Relaxed structures: P63/mcm Zr5Si3(0001) on P63/mmc MnTe(0001)

1 cell of Zr5Si3(0001) on 4 of MnTe(0001), with [1-210] along [11-20]; the film is strained by +3.0% and +3.0% in the plane and −1.6% along its normal. The learned potential PET-MAD placed the film on the substrate, for up to three pairs of terminations. DFT then relaxed up to 6 Å on each side of the interface, with the rest of the substrate held and the rest of the film rigid, and the same atoms of each slab alone.

The interface (28 Mn, 15 Si, 28 Te and 25 Zr atoms), relaxed in r2SCAN+rVV10:
96
Lattice="-8.2253 0 0 4.1127 -7.1233 0 0 0 50.4" pbc="T T F"
Te -2.343 -6.098 6.62
Te -4.399 -2.536 6.62
Mn -2.469 -3.793 8.167
Mn -4.526 -0.231 8.167
Mn -3.897 -6.995 8.617
Mn -5.954 -3.433 8.617
Te 0.024 -4.733 9.823
Te -2.032 -1.171 9.823
Te -4.117 -4.749 10.345
Te -6.174 -1.188 10.345
Mn 0.094 -7.059 11.762
Mn -1.962 -3.497 11.762
Mn 1.962 -3.613 11.893
Mn -0.094 -0.051 11.893
Te -2.056 -5.936 13.567
Te 2.056 -5.936 13.567
Te -4.113 -2.374 13.567
Te 0 -2.374 13.567
Mn -2.056 -3.562 15.21
Mn 2.056 -3.562 15.21
Mn -4.113 0 15.21
Mn 0 0 15.21
Te -4.113 -4.749 16.852
Te 0 -4.749 16.852
Te -6.169 -1.187 16.852
Te -2.056 -1.187 16.852
Mn -2.056 -3.562 18.495
Mn 2.056 -3.562 18.495
Mn -4.113 0 18.495
Mn 0 0 18.495
Te -2.056 -5.936 20.138
Te 2.056 -5.936 20.138
Te -4.113 -2.374 20.138
Te 0 -2.374 20.138
Mn -2.056 -3.562 21.781
Mn 2.056 -3.562 21.781
Mn -4.113 0 21.781
Mn 0 0 21.781
Te -4.113 -4.749 23.424
Te 0 -4.749 23.424
Te -6.169 -1.187 23.424
Te -2.056 -1.187 23.424
Mn -4.166 -0.006 25.101
Mn 0.016 -0.032 25.068
Mn -6.109 -3.476 25.153
Mn -2.039 -3.531 25.162
Te 2.072 -5.927 26.558
Te -2.131 -5.866 26.852
Te -3.989 -2.305 26.86
Te -0.01 -2.543 27.057
Mn 0.055 -0.115 28.338
Mn -0.005 -6.871 28.361
Mn -5.869 -3.619 28.395
Mn -1.682 -3.963 29.231
Te -5.988 -1.185 30.044
Te 2.361 -6.002 30.094
Zr -0.462 -5.871 31.302
Zr -4.445 -3.565 31.304
Si 1.166 -3.954 32.832
Zr -1.48 -3.067 32.755
Si -3.576 -1.219 32.835
Si -2.916 -5.535 32.852
Zr -6.559 -1.18 32.938
Zr 2.674 -6.51 32.962
Zr -0.381 -5.972 34.122
Zr -4.556 -3.559 34.12
Si -2.012 -3.976 35.509
Zr -3.473 -6.506 35.576
Si 2.107 -5.548 35.571
Zr 0.641 -3.01 35.562
Si -5.439 -1.192 35.564
Zr -2.504 -1.191 35.563
Zr -0.405 -5.937 36.926
Zr -4.52 -3.564 36.927
Zr 2.655 -6.491 38.29
Si -2.928 -5.557 38.292
Si 1.186 -3.946 38.292
Zr -1.459 -3.012 38.292
Zr -6.524 -1.189 38.292
Si -3.585 -1.19 38.29
Zr -0.405 -5.937 39.679
Zr -4.519 -3.564 39.679
Zr -3.47 -6.493 40.983
Si -2.008 -3.962 41.05
Zr 0.64 -3.005 40.981
Zr -2.506 -1.187 40.982
Si 2.104 -5.538 41.053
Si -5.431 -1.19 41.05
Zr -0.406 -5.941 42.587
Zr -4.515 -3.563 42.59
Zr 2.676 -6.523 43.613
Si -2.953 -5.605 43.649
Si 1.16 -3.903 43.644
Zr -1.437 -2.975 43.609
Zr -6.569 -1.191 43.611
Si -3.529 -1.189 43.648

The strained slab of P63/mcm Zr5Si3(0001) alone (15 Si and 25 Zr atoms), relaxed in r2SCAN+rVV10:
40
Lattice="-8.2253 0 0 4.1127 -7.1233 0 0 0 25.6" pbc="T T F"
Zr -0.417 -5.874 6.703
Zr -4.464 -3.541 6.703
Si -2.897 -5.499 7.931
Si 1.208 -3.936 7.886
Si -3.597 -1.162 7.884
Zr 2.624 -6.407 8.199
Zr -1.459 -3.007 8.18
Zr -6.445 -1.171 8.201
Zr -0.393 -5.93 9.388
Zr -4.523 -3.545 9.388
Zr 0.658 -3.013 10.748
Zr -2.523 -1.176 10.747
Zr -3.474 -6.497 10.77
Si 2.118 -5.553 10.812
Si -2 -3.943 10.785
Si -5.452 -1.182 10.814
Zr -0.401 -5.924 12.15
Zr -4.516 -3.551 12.15
Zr 2.659 -6.478 13.513
Si -2.924 -5.544 13.515
Si 1.19 -3.933 13.516
Zr -1.455 -2.999 13.516
Zr -6.52 -1.175 13.515
Si -3.58 -1.176 13.513
Zr -0.401 -5.924 14.902
Zr -4.515 -3.55 14.902
Zr -3.466 -6.48 16.206
Zr 0.645 -2.992 16.204
Zr -2.502 -1.174 16.205
Si 2.108 -5.525 16.277
Si -2.004 -3.949 16.273
Si -5.427 -1.176 16.273
Zr -0.402 -5.928 17.811
Zr -4.511 -3.549 17.813
Zr 2.68 -6.51 18.837
Zr -1.433 -2.962 18.832
Zr -6.565 -1.178 18.834
Si -2.949 -5.592 18.872
Si 1.164 -3.89 18.867
Si -3.525 -1.176 18.871

The interface (28 Mn, 15 Si, 28 Te and 25 Zr atoms), relaxed in r2SCAN+rVV10:
96
Lattice="-8.2253 0 0 4.1127 -7.1233 0 0 0 50.4" pbc="T T F"
Te -2.343 -6.098 6.544
Te -4.399 -2.536 6.544
Mn -2.469 -3.793 8.091
Mn -4.526 -0.231 8.091
Mn -3.897 -6.995 8.541
Mn -5.954 -3.433 8.541
Te 0.024 -4.733 9.747
Te -2.032 -1.171 9.747
Te -4.117 -4.749 10.269
Te -6.174 -1.188 10.269
Mn 0.094 -7.059 11.686
Mn -1.962 -3.497 11.686
Mn 1.962 -3.613 11.818
Mn -0.094 -0.051 11.818
Te -2.056 -5.936 13.491
Te 2.056 -5.936 13.491
Te -4.113 -2.374 13.491
Te 0 -2.374 13.491
Mn -2.056 -3.562 15.134
Mn 2.056 -3.562 15.134
Mn -4.113 0 15.134
Mn 0 0 15.134
Te -4.113 -4.749 16.777
Te 0 -4.749 16.777
Te -6.169 -1.187 16.777
Te -2.056 -1.187 16.777
Mn -2.056 -3.562 18.42
Mn 2.056 -3.562 18.42
Mn -4.113 0 18.42
Mn 0 0 18.42
Te -2.056 -5.936 20.062
Te 2.056 -5.936 20.062
Te -4.113 -2.374 20.062
Te 0 -2.374 20.062
Mn -2.056 -3.562 21.705
Mn 2.056 -3.562 21.705
Mn -4.113 0 21.705
Mn 0 0 21.705
Te -4.113 -4.749 23.348
Te 0 -4.749 23.348
Te -6.169 -1.187 23.348
Te -2.056 -1.187 23.348
Mn -2.086 -3.555 24.989
Mn -6.163 -3.505 25.003
Mn 0.04 -0.101 24.98
Mn -4.168 -0.018 24.961
Te -2.077 -5.92 26.474
Te -0.092 -2.474 26.667
Te -3.992 -2.265 26.683
Te 2.067 -5.83 26.813
Mn 0.027 -0.102 28.016
Mn -0.113 -6.93 28.138
Mn -6.132 -3.424 28.162
Mn -2.207 -1.794 29.175
Te -3.256 -4.433 29.523
Te -6.2 -1.115 29.566
Zr 2.198 -6.004 29.881
Si 0.513 -4.008 31.285
Zr -0.952 -6.407 31.446
Zr -5.134 -3.053 31.448
Zr -0.122 -1.175 31.502
Si -2.969 -1.067 31.489
Si -3.783 -5.653 31.727
Zr -2.038 -3.541 32.5
Zr 1.996 -5.913 32.785
Si -0.479 -5.517 34.138
Si -4.559 -3.961 34.103
Zr 1.001 -3.005 34.083
Zr -4.076 -1.193 34.125
Si -1.166 -1.211 34.135
Zr -3.089 -6.524 34.185
Zr 2.047 -5.932 35.526
Zr -2.088 -3.566 35.457
Zr -1.028 -6.491 36.882
Si -3.672 -5.561 36.883
Si 0.442 -3.946 36.88
Zr -5.142 -3.016 36.883
Si -3.011 -1.192 36.883
Zr -0.072 -1.193 36.88
Zr 2.031 -5.941 38.249
Zr -2.082 -3.566 38.248
Zr -3.143 -6.494 39.606
Si -0.513 -5.535 39.623
Si -4.569 -3.945 39.626
Zr 0.98 -3.021 39.607
Zr -4.088 -1.189 39.606
Si -1.167 -1.224 39.627
Zr 2.028 -5.939 40.932
Zr -2.082 -3.567 41.2
Zr -1.036 -6.521 42.183
Zr -5.162 -2.994 42.183
Zr -0.049 -1.179 42.183
Si -3.751 -5.561 42.337
Si 0.485 -4.007 42.342
Si -2.975 -1.121 42.333
Zr 2.032 -5.939 43.611

The strained slab of P63/mcm Zr5Si3(0001) alone (15 Si and 25 Zr atoms), relaxed in r2SCAN+rVV10:
40
Lattice="-8.2253 0 0 4.1127 -7.1233 0 0 0 26.88" pbc="T T F"
Zr 2.012 -5.997 6.674
Si -3.749 -5.661 7.911
Si 0.457 -4.04 7.917
Si -3.063 -1.181 7.906
Zr -1.056 -6.53 8.128
Zr -5.157 -3.094 8.141
Zr -0.12 -1.25 8.121
Zr -2.126 -3.623 9.104
Zr 2.012 -6.002 9.336
Zr -3.163 -6.537 10.684
Si -0.528 -5.58 10.703
Si -4.61 -4.005 10.715
Zr 0.951 -3.065 10.684
Zr -4.112 -1.254 10.683
Si -1.193 -1.276 10.698
Zr -2.115 -3.618 12.042
Zr 2 -6.003 12.059
Zr -1.063 -6.552 13.442
Si -3.707 -5.622 13.442
Si 0.407 -4.007 13.439
Zr -5.177 -3.077 13.442
Si -3.045 -1.253 13.442
Zr -0.107 -1.254 13.44
Zr 1.996 -6.002 14.808
Zr -2.116 -3.627 14.807
Zr -3.178 -6.555 16.165
Si -0.547 -5.596 16.183
Si -4.604 -4.006 16.186
Zr 0.946 -3.082 16.166
Zr -4.123 -1.25 16.166
Si -1.201 -1.285 16.186
Zr 1.993 -6 17.491
Zr -2.116 -3.628 17.759
Zr -1.071 -6.582 18.742
Zr -5.197 -3.055 18.742
Zr -0.084 -1.24 18.742
Si -3.786 -5.622 18.896
Si 0.45 -4.068 18.901
Si -3.01 -1.182 18.893
Zr 1.997 -6 20.171

The interface (28 Mn, 15 Si, 28 Te and 25 Zr atoms), relaxed in r2SCAN+rVV10:
96
Lattice="-8.2253 0 0 4.1127 -7.1233 0 0 0 50.4" pbc="T T F"
Te -2.343 -6.098 6.515
Te -4.399 -2.536 6.515
Mn -2.469 -3.793 8.062
Mn -4.526 -0.231 8.062
Mn -3.897 -6.995 8.512
Mn -5.954 -3.433 8.512
Te 0.024 -4.733 9.717
Te -2.032 -1.171 9.717
Te -4.117 -4.749 10.239
Te -6.174 -1.188 10.239
Mn 0.094 -7.059 11.657
Mn -1.962 -3.497 11.657
Mn 1.962 -3.613 11.788
Mn -0.094 -0.051 11.788
Te -2.056 -5.936 13.462
Te 2.056 -5.936 13.462
Te -4.113 -2.374 13.462
Te 0 -2.374 13.462
Mn -2.056 -3.562 15.104
Mn 2.056 -3.562 15.104
Mn -4.113 0 15.104
Mn 0 0 15.104
Te -4.113 -4.749 16.747
Te 0 -4.749 16.747
Te -6.169 -1.187 16.747
Te -2.056 -1.187 16.747
Mn -2.056 -3.562 18.39
Mn 2.056 -3.562 18.39
Mn -4.113 0 18.39
Mn 0 0 18.39
Te -2.056 -5.936 20.033
Te 2.056 -5.936 20.033
Te -4.113 -2.374 20.033
Te 0 -2.374 20.033
Mn -2.056 -3.562 21.676
Mn 2.056 -3.562 21.676
Mn -4.113 0 21.676
Mn 0 0 21.676
Te -4.113 -4.749 23.319
Te 0 -4.749 23.319
Te -6.169 -1.187 23.319
Te -2.056 -1.187 23.319
Mn -4.112 -7.112 24.958
Mn -2.081 -3.54 25.016
Mn 2.029 -3.545 25.015
Mn -4.146 -0.044 24.969
Te -2.054 -5.932 26.353
Te -4.149 -2.392 26.475
Te 1.96 -6.094 26.852
Te 0.008 -2.48 27.082
Mn -3.89 -6.987 28.035
Mn -5.886 -3.709 28.265
Te -5.112 -0.772 29.22
Te -3.416 -4.594 29.353
Mn 1.541 -6.994 29.498
Mn 0.265 -2.215 29.873
Si 1.395 -4.598 31.015
Zr 3.615 -6.443 31.341
Zr -4.716 -2.818 31.286
Si -1.957 -1.843 31.343
Zr -1.498 -4.659 31.413
Si -6.234 -0.393 31.571
Zr 0.517 -6.973 32.387
Zr 0.451 -2.367 32.597
Zr 2.461 -4.646 33.907
Si -5.236 -1.848 33.921
Si -0.452 -4.666 34.046
Zr -2.608 -2.845 33.989
Si -1.155 -0.315 33.959
Zr -2.614 -6.436 34.061
Zr 0.458 -7.038 35.308
Zr 0.492 -2.27 35.358
Zr 3.536 -6.476 36.737
Zr -1.528 -4.653 36.736
Si 1.411 -4.654 36.734
Zr -4.688 -2.832 36.735
Si -2.045 -1.898 36.737
Si -6.156 -0.287 36.737
Zr 0.477 -7.028 38.103
Zr 0.478 -2.278 38.102
Zr -2.583 -6.48 39.471
Si -0.455 -4.654 39.456
Zr 2.48 -4.654 39.471
Zr -2.581 -2.824 39.471
Si -5.228 -1.897 39.458
Si -1.115 -0.285 39.458
Zr 0.478 -7.026 40.845
Zr 0.478 -2.278 40.842
Zr 3.54 -6.471 42.049
Zr -1.534 -4.653 42.048
Zr -4.683 -2.831 42.049
Si 1.357 -4.652 42.28
Si -2.017 -1.851 42.278
Si -6.129 -0.331 42.276
Zr 0.477 -7.025 43.522
Zr 0.478 -2.276 43.52

The strained slab of P63/mcm Zr5Si3(0001) alone (15 Si and 25 Zr atoms), relaxed in r2SCAN+rVV10:
40
Lattice="-8.2253 0 0 4.1127 -7.1233 0 0 0 25.6" pbc="T T F"
Si 0.522 -5.175 6.638
Si -7.171 -0.734 6.639
Zr -2.443 -5.161 6.744
Zr -5.677 -3.294 6.743
Si -3.046 -2.471 6.669
Zr 2.532 -7.056 6.75
Zr -0.465 -2.806 7.764
Zr -4.625 -0.403 7.764
Si -1.401 -5.171 9.328
Zr 1.507 -5.178 9.35
Si -6.207 -2.396 9.327
Si -2.109 -0.848 9.319
Zr -3.554 -7.005 9.351
Zr -3.57 -3.379 9.354
Zr -0.493 -2.808 10.692
Zr -4.615 -0.429 10.692
Zr 2.564 -6.999 12.085
Zr -2.501 -5.175 12.085
Si 0.439 -5.176 12.083
Zr -5.66 -3.355 12.083
Si -3.018 -2.42 12.085
Si -7.129 -0.809 12.086
Zr -0.494 -2.8 13.451
Zr -4.608 -0.427 13.452
Zr -3.556 -7.002 14.819
Si -1.427 -5.177 14.805
Zr 1.508 -5.176 14.82
Zr -3.553 -3.346 14.82
Si -6.2 -2.42 14.806
Si -2.087 -0.807 14.807
Zr -0.494 -2.8 16.191
Zr -4.607 -0.425 16.194
Zr 2.568 -6.993 17.398
Zr -2.507 -5.175 17.397
Zr -5.655 -3.354 17.398
Si 0.385 -5.174 17.628
Si -2.989 -2.373 17.626
Si -7.102 -0.854 17.625
Zr -0.495 -2.799 18.869
Zr -4.608 -0.424 18.87
